Relaxed surfaces of Pd8AsS (P-4)

Miller indices refer to the conventional cell with roughly a = 5.2 Å, c = 5.6 Å. A slab's termination, or an adsorbate's site, needn't be the most stable one. Unless it was free, the lattice is the bulk crystal's, which may come from another functional.

A (112) slab (4 As, 32 Pd and 4 S atoms), relaxed in RPBE with the first 20 atoms held:
40
Lattice="7.4561 0 0 0 9.4112 0 0 0 22.1178" pbc="T T F"
Pd 1.523 0.393 9.421
Pd 5.972 5.073 9.415
Pd 4.218 2.843 9.791
Pd 3.254 7.592 9.783
Pd 1.484 4.323 9.993
Pd 5.933 9.028 10.018
Pd 6.967 2.303 10.207
Pd 0.474 6.99 10.247
S 3.728 0.55 10.428
As 3.728 5.256 10.428
Pd 2.244 2.12 11.69
Pd 5.251 6.85 11.696
Pd 6.983 4.638 12.058
Pd 0.489 9.3 12.066
Pd 5.212 1.369 12.268
Pd 2.205 6.075 12.293
Pd 4.202 4.036 12.522
Pd 3.239 8.76 12.482
As 0 2.302 12.703
S 0 7.008 12.703
Pd 2.392 7.857 7.218
Pd 5.138 3.199 7.25
Pd 6.854 1.003 7.617
Pd 0.617 5.679 7.62
Pd 2.098 2.671 7.796
Pd 5.286 7.364 7.793
Pd 4.055 0.604 8.027
S 7.331 3.381 8.001
Pd 3.398 5.278 7.98
As 0.13 8.105 8.07
Pd 1.518 3.94 14.042
Pd 5.94 8.663 14.038
Pd 3.365 1.758 14.37
Pd 4.094 6.423 14.368
Pd 6.004 3.154 14.549
Pd 1.437 7.855 14.498
Pd 6.842 5.883 14.604
Pd 0.638 1.128 14.696
S 3.786 4.099 14.872
As 3.661 8.819 14.941

A (112) slab (4 As, 32 Pd and 4 S atoms), relaxed in RPBE with the first 20 atoms held:
40
Lattice="7.4561 0 0 0 9.4112 0 0 0 22.1178" pbc="T T F"
Pd 5.138 3.199 6
Pd 2.392 7.857 5.968
Pd 6.854 1.003 6.367
Pd 0.617 5.679 6.37
Pd 2.098 2.671 6.546
Pd 5.286 7.364 6.543
Pd 3.398 5.278 6.73
Pd 4.055 0.604 6.777
S 7.331 3.381 6.751
As 0.13 8.105 6.82
Pd 1.523 0.393 8.171
Pd 5.972 5.073 8.165
Pd 4.218 2.843 8.541
Pd 3.254 7.592 8.533
Pd 1.484 4.323 8.743
Pd 5.933 9.028 8.768
Pd 6.967 2.303 8.957
Pd 0.474 6.99 8.997
S 3.728 0.55 9.178
As 3.728 5.256 9.178
Pd 2.234 2.138 10.474
Pd 5.231 6.891 10.511
Pd 7.007 4.644 10.743
Pd 0.4 9.306 10.791
Pd 5.215 1.383 11.01
Pd 2.175 6.081 11.028
Pd 3.176 8.801 11.244
Pd 4.211 4.062 11.294
S 7.439 7.053 11.44
As 7.454 2.351 11.464
Pd 1.514 3.968 12.806
Pd 5.887 8.705 12.829
Pd 3.373 1.776 13.128
Pd 4.032 6.44 13.135
Pd 1.384 7.847 13.247
Pd 6.003 3.152 13.314
Pd 6.779 5.882 13.289
Pd 0.647 1.13 13.422
S 3.789 4.11 13.646
As 3.6 8.832 13.707

A (112) slab (4 As, 32 Pd and 4 S atoms), relaxed in RPBE with the first 20 atoms held:
40
Lattice="7.4561 0 0 0 9.4112 0 0 0 22.1178" pbc="T T F"
As 3.661 8.819 5.927
S 3.786 4.099 5.995
Pd 0.638 1.128 6.172
Pd 6.004 3.154 6.319
Pd 6.842 5.883 6.264
Pd 1.437 7.855 6.37
Pd 3.365 1.758 6.498
Pd 4.094 6.423 6.5
Pd 1.518 3.94 6.826
Pd 5.94 8.663 6.83
As 0 2.302 8.165
S 0 7.008 8.165
Pd 4.202 4.036 8.346
Pd 3.239 8.76 8.386
Pd 5.212 1.369 8.6
Pd 2.205 6.075 8.575
Pd 6.983 4.638 8.81
Pd 0.489 9.3 8.802
Pd 2.244 2.12 9.178
Pd 5.251 6.85 9.172
S 3.666 0.495 10.482
As 3.837 5.219 10.453
Pd 7.085 2.305 10.712
Pd 0.369 6.967 10.71
Pd 1.58 4.369 10.757
Pd 5.879 9.088 10.783
Pd 4.224 2.763 11.037
Pd 3.21 7.516 11.032
Pd 1.434 0.233 11.476
Pd 6.051 4.873 11.517
Pd 3.959 0.491 12.84
Pd 2.005 2.65 12.924
Pd 3.492 5.162 12.883
Pd 5.364 7.308 12.9
S 7.207 3.249 13.013
As 0.241 7.975 12.963
Pd 6.77 0.846 13.237
Pd 0.72 5.508 13.234
Pd 5.007 2.985 13.662
Pd 2.513 7.656 13.688

A (112) slab with H added as an adsorbate (4 As, 1 H, 32 Pd and 4 S atoms), relaxed in RPBE with the first 20 atoms held:
41
Lattice="7.4561 0 0 0 9.4112 0 0 0 22.1178" pbc="T T F"
As 3.661 8.819 5.927
S 3.786 4.099 5.995
Pd 0.638 1.128 6.172
Pd 6.004 3.154 6.319
Pd 6.842 5.883 6.264
Pd 1.437 7.855 6.37
Pd 3.365 1.758 6.498
Pd 4.094 6.423 6.5
Pd 1.518 3.94 6.826
Pd 5.94 8.663 6.83
As 0 2.302 8.165
S 0 7.008 8.165
Pd 4.202 4.036 8.346
Pd 3.239 8.76 8.386
Pd 5.212 1.369 8.6
Pd 2.205 6.075 8.575
Pd 6.983 4.638 8.81
Pd 0.489 9.3 8.802
Pd 2.244 2.12 9.178
Pd 5.251 6.85 9.172
S 3.681 0.502 10.438
As 3.815 5.233 10.452
Pd 7.069 2.32 10.709
Pd 0.404 6.987 10.699
Pd 1.574 4.352 10.793
Pd 5.89 9.097 10.78
Pd 4.227 2.786 11.016
Pd 3.241 7.551 11.056
Pd 1.462 0.287 11.467
Pd 6.053 4.92 11.496
Pd 3.999 0.5 12.859
Pd 3.513 5.209 12.884
Pd 5.398 7.344 12.917
As 0.281 8.013 12.943
S 7.277 3.319 12.959
Pd 2.071 2.658 13.086
Pd 6.82 0.862 13.233
Pd 0.736 5.561 13.231
Pd 5.042 2.996 13.624
Pd 2.535 7.688 13.719
H 3.541 1.994 13.917

A (112) slab with H added as an adsorbate (4 As, 1 H, 32 Pd and 4 S atoms), relaxed in RPBE with the first 20 atoms held:
41
Lattice="7.4561 0 0 0 9.4112 0 0 0 22.1178" pbc="T T F"
Pd 5.138 3.199 6
Pd 2.392 7.857 5.968
Pd 6.854 1.003 6.367
Pd 0.617 5.679 6.37
Pd 2.098 2.671 6.546
Pd 5.286 7.364 6.543
Pd 3.398 5.278 6.73
Pd 4.055 0.604 6.777
S 7.331 3.381 6.751
As 0.13 8.105 6.82
Pd 1.523 0.393 8.171
Pd 5.972 5.073 8.165
Pd 4.218 2.843 8.541
Pd 3.254 7.592 8.533
Pd 1.484 4.323 8.743
Pd 5.933 9.028 8.768
Pd 6.967 2.303 8.957
Pd 0.474 6.99 8.997
S 3.728 0.55 9.178
As 3.728 5.256 9.178
Pd 2.246 2.121 10.487
Pd 5.227 6.904 10.532
Pd 6.994 4.638 10.728
Pd 0.389 9.297 10.814
Pd 5.222 1.396 10.997
Pd 2.17 6.101 11.047
Pd 4.2 4.084 11.302
Pd 3.215 8.801 11.29
S 7.45 6.997 11.38
As 0.001 2.342 11.459
Pd 1.504 3.939 12.797
Pd 5.852 8.746 12.94
Pd 3.431 1.795 13.124
Pd 3.97 6.486 13.147
Pd 6.016 3.192 13.302
Pd 6.73 5.903 13.259
Pd 1.308 7.872 13.279
Pd 0.662 1.183 13.49
S 3.782 4.142 13.656
As 3.519 8.861 13.769
H 7.383 8.99 13.905

A (112) slab with H added as an adsorbate (4 As, 1 H, 32 Pd and 4 S atoms), relaxed in RPBE with the first 20 atoms held:
41
Lattice="7.4561 0 0 0 9.4112 0 0 0 22.1178" pbc="T T F"
Pd 5.138 3.199 6
Pd 2.392 7.857 5.968
Pd 6.854 1.003 6.367
Pd 0.617 5.679 6.37
Pd 2.098 2.671 6.546
Pd 5.286 7.364 6.543
Pd 3.398 5.278 6.73
Pd 4.055 0.604 6.777
S 7.331 3.381 6.751
As 0.13 8.105 6.82
Pd 1.523 0.393 8.171
Pd 5.972 5.073 8.165
Pd 4.218 2.843 8.541
Pd 3.254 7.592 8.533
Pd 1.484 4.323 8.743
Pd 5.933 9.028 8.768
Pd 6.967 2.303 8.957
Pd 0.474 6.99 8.997
S 3.728 0.55 9.178
As 3.728 5.256 9.178
Pd 2.258 2.138 10.488
Pd 5.217 6.934 10.564
Pd 7.007 4.653 10.718
Pd 0.347 9.312 10.82
Pd 5.211 1.39 10.985
Pd 2.185 6.094 11.016
Pd 4.238 4.104 11.323
Pd 3.153 8.819 11.293
As 0.02 2.373 11.448
S 7.444 7.018 11.392
Pd 1.517 3.979 12.791
Pd 5.766 8.831 13.016
Pd 3.397 1.795 13.124
Pd 6.637 5.855 13.214
Pd 3.935 6.513 13.161
Pd 1.256 7.781 13.249
Pd 6.006 3.037 13.33
Pd 0.688 1.113 13.445
S 3.805 4.147 13.664
As 3.402 8.866 13.781
H 6.535 0.721 13.92
